Relaxed structures: R-3m CaCN2(01-12) on P4/nmm Ba2OTe(001)

4 cells of CaCN2(01-12) on 3 of Ba2OTe(001), with [2-1-10] along [110]; the film is strained by −0.6% and −2.8% in the plane and +2.9% along its normal. The learned potential PET-MAD placed the film on the substrate, for up to three pairs of terminations. DFT then relaxed up to 6 Å on each side of the interface, with the rest of the substrate held and the rest of the film rigid, and the same atoms of each slab alone.

The interface (24 Ba, 28 C, 28 Ca, 56 N, 12 O and 12 Te atoms), relaxed in r2SCAN+rVV10:
160
Lattice="5.0417 5.0417 0 -10.0835 5.0417 0 0 0 51.2" pbc="T T F"
Ba -5.038 2.524 6.641
Ba 0.003 2.524 6.641
Ba -5.038 7.565 6.641
Te -7.561 5.045 6.963
Te -2.519 5.045 6.963
Te 2.523 5.045 6.963
O -5.037 2.526 9.021
O 0.005 2.526 9.021
O -5.037 7.567 9.021
Ba -2.528 2.521 9.923
Ba 2.514 2.521 9.923
Ba -5.048 5.042 9.927
Ba -0.006 5.042 9.927
Ba 5.036 5.042 9.927
Ba -2.528 7.563 9.923
O -7.563 5.042 10.804
O -2.521 5.042 10.804
O 2.521 5.042 10.804
Te -5.042 2.521 12.888
Te 0 2.521 12.888
Te -5.042 7.563 12.888
Ba -7.563 5.042 13.243
Ba -2.521 5.042 13.243
Ba 2.521 5.042 13.243
Ba -5.042 2.521 16.557
Ba 0 2.521 16.557
Ba -5.042 7.563 16.557
Te -7.563 5.042 16.911
Te -2.521 5.042 16.911
Te 2.521 5.042 16.911
O -5.042 2.521 18.995
O 0 2.521 18.995
O -5.042 7.563 18.995
Ba -2.53 2.521 19.878
Ba -5.041 5.035 19.941
Ba -0.004 5.049 19.878
Ba -7.557 7.546 19.859
Ba -2.515 7.56 19.942
Ba -5.028 10.076 19.859
O -2.493 5.01 20.74
O 2.561 4.998 20.821
O -7.616 5.091 20.841
Te -5.09 2.562 22.793
Te -0.042 2.557 22.789
Te -4.929 7.444 22.897
Ba -2.458 4.973 23.198
Ba 2.588 4.971 23.15
Ba -7.667 5.142 23.244
N -0.07 0.042 25.78
N 2.462 2.573 25.782
N -3.683 3.965 25.915
N -1.458 6.19 25.912
Ca 0.109 2.395 26.08
Ca -5.985 3.45 26.209
Ca -3.79 6.297 26.225
C -6.866 6.756 26.209
C -4.252 9.372 26.208
C -2.968 3.056 26.291
C -0.551 5.474 26.29
Ca 2.754 4.791 26.556
N -6.104 5.878 26.624
N -3.374 8.611 26.624
N -2.242 2.129 26.669
N 0.374 4.746 26.669
N 0.317 2.186 28.591
N -5.957 3.418 28.636
N -3.5 6.005 28.633
N 2.822 4.722 28.864
C 1.092 1.414 29.143
Ca -5.846 5.782 29.121
Ca -3.276 8.353 29.121
Ca -2.044 2.071 29.151
C -5.181 2.645 29.184
Ca 0.434 4.549 29.151
C -2.716 5.223 29.156
C 3.636 3.911 29.287
N -1.931 4.44 29.686
N -8.211 5.681 29.695
N 0.642 6.909 29.718
N -5.631 8.139 29.696
N -1.779 1.718 31.529
N 0.742 4.239 31.529
N -5.56 5.5 31.529
N -3.039 8.02 31.529
C -0.976 1.01 32.122
C 1.545 3.531 32.122
Ca -1.608 4.159 32.12
C -4.757 4.792 32.122
Ca -7.91 5.42 32.12
Ca 0.913 6.68 32.12
C -2.236 7.312 32.122
Ca -5.389 7.94 32.12
N -0.172 0.301 32.715
N 2.349 2.822 32.715
N -3.954 4.082 32.715
N -1.433 6.603 32.715
N -1.397 3.857 34.532
N -7.7 5.118 34.532
N 1.124 6.378 34.532
N -5.179 7.639 34.532
C -0.594 3.149 35.125
Ca -3.747 3.777 35.122
C -6.896 4.41 35.125
Ca -10.049 5.038 35.122
C 1.927 5.67 35.125
Ca -1.226 6.298 35.122
C -4.375 6.931 35.125
Ca -7.528 7.559 35.122
N 0.209 2.44 35.718
N -6.093 3.701 35.718
N 2.73 4.961 35.718
N -3.572 6.222 35.718
N -3.536 3.475 37.535
N -1.015 5.996 37.535
N -7.318 7.257 37.535
N -4.797 9.778 37.535
Ca 0.416 2.135 38.125
C -2.733 2.768 38.128
Ca -5.886 3.395 38.125
Ca 2.937 4.656 38.125
C -0.212 5.288 38.128
Ca -3.365 5.916 38.125
C -6.514 6.549 38.128
C -3.993 9.07 38.128
N -1.93 2.058 38.721
N 0.591 4.579 38.721
N -5.711 5.84 38.721
N -3.19 8.361 38.721
N 0.714 1.879 40.553
N -5.589 3.139 40.553
N 3.234 4.4 40.553
N -3.068 5.66 40.553
Ca -1.65 1.731 41.135
Ca 0.871 4.252 41.135
C -2.28 4.883 41.078
Ca -5.431 5.512 41.135
C -8.583 6.143 41.078
C 0.241 7.403 41.078
Ca -2.91 8.033 41.135
C -6.062 8.664 41.078
N -1.497 4.106 41.606
N -7.799 5.366 41.606
N 1.024 6.627 41.606
N -5.278 7.887 41.606
N -1.463 1.544 43.631
N 1.058 4.065 43.631
N -5.244 5.325 43.631
N -2.723 7.846 43.631
Ca -1.321 3.93 43.995
Ca -7.623 5.19 43.995
Ca 1.2 6.451 43.995
Ca -5.102 7.711 43.995
C -0.643 0.732 44.081
C 1.878 3.253 44.081
C -4.424 4.513 44.081
C -1.903 7.034 44.081
N -3.618 3.71 44.505
N -9.92 4.97 44.505
N -1.097 6.231 44.505
N -7.399 7.491 44.505

The strained slab of R-3m CaCN2(01-12) alone (28 C, 28 Ca and 56 N atoms), relaxed in r2SCAN+rVV10:
112
Lattice="5.0417 5.0417 0 -10.0835 5.0417 0 0 0 32" pbc="T T F"
N -0.09 0.069 6.665
N 2.431 2.59 6.665
N -3.869 3.853 6.665
N -1.348 6.373 6.665
Ca 0.135 2.365 7.144
C -3.063 3.045 7.088
Ca -6.165 3.628 7.144
Ca 2.656 4.886 7.144
C -0.542 5.566 7.088
Ca -3.644 6.148 7.144
C -6.844 6.826 7.088
C -4.324 9.347 7.088
N -2.244 2.223 7.52
N 0.277 4.744 7.52
N -6.023 6.007 7.52
N -3.502 8.528 7.52
N 0.296 2.204 9.529
N -6.005 3.465 9.529
N 2.817 4.724 9.529
N -3.484 5.986 9.529
Ca -2.075 2.056 10
Ca 0.446 4.577 10
Ca -5.855 5.839 10
Ca -3.334 8.36 10
C 1.081 1.422 10.055
C -5.221 2.683 10.055
C 3.602 3.943 10.055
C -2.7 5.204 10.055
N -1.914 4.42 10.576
N -8.215 5.682 10.576
N 0.607 6.941 10.576
N -5.694 8.203 10.576
N -1.797 1.733 12.404
N 0.723 4.254 12.404
N -5.579 5.515 12.404
N -3.058 8.036 12.404
C -0.994 1.025 12.997
C 1.527 3.546 12.997
Ca -1.626 4.174 12.995
C -4.775 4.807 12.997
Ca -7.928 5.435 12.995
Ca 0.895 6.695 12.995
C -2.254 7.328 12.997
Ca -5.408 7.955 12.995
N -0.191 0.316 13.59
N 2.33 2.837 13.59
N -3.972 4.098 13.59
N -1.451 6.619 13.59
N -1.416 3.872 15.407
N -7.718 5.133 15.407
N 1.105 6.393 15.407
N -5.197 7.654 15.407
C -0.612 3.164 16
Ca -3.765 3.792 15.998
C -6.914 4.425 16
Ca -10.068 5.053 15.998
C 1.909 5.685 16
Ca -1.244 6.313 15.998
C -4.393 6.946 16
Ca -7.547 7.574 15.998
N 0.191 2.455 16.593
N -6.111 3.716 16.593
N 2.712 4.976 16.593
N -3.59 6.237 16.593
N -3.555 3.491 18.41
N -1.034 6.011 18.41
N -7.336 7.272 18.41
N -4.815 9.793 18.41
Ca 0.398 2.15 19
C -2.751 2.783 19.003
Ca -5.904 3.411 19
Ca 2.919 4.671 19
C -0.23 5.304 19.003
Ca -3.384 5.931 19
C -6.532 6.564 19.003
C -4.012 9.085 19.003
N -1.948 2.074 19.596
N 0.573 4.595 19.596
N -5.729 5.855 19.596
N -3.208 8.376 19.596
N 0.695 1.894 21.428
N -5.607 3.154 21.428
N 3.216 4.415 21.428
N -3.086 5.675 21.428
Ca -1.668 1.746 22.01
Ca 0.853 4.267 22.01
C -2.299 4.898 21.953
Ca -5.449 5.527 22.01
C -8.601 6.158 21.953
C 0.222 7.418 21.953
Ca -2.928 8.048 22.01
C -6.08 8.679 21.953
N -1.515 4.121 22.481
N -7.817 5.381 22.481
N 1.006 6.642 22.481
N -5.296 7.902 22.481
N -1.481 1.559 24.506
N 1.04 4.08 24.506
N -5.262 5.34 24.506
N -2.741 7.861 24.506
Ca -1.339 3.945 24.87
Ca -7.641 5.205 24.87
Ca 1.182 6.466 24.87
Ca -5.121 7.726 24.87
C -0.661 0.747 24.956
C 1.86 3.268 24.956
C -4.442 4.528 24.956
C -1.921 7.049 24.956
N -3.636 3.725 25.38
N -9.938 4.985 25.38
N -1.115 6.246 25.38
N -7.418 7.506 25.38
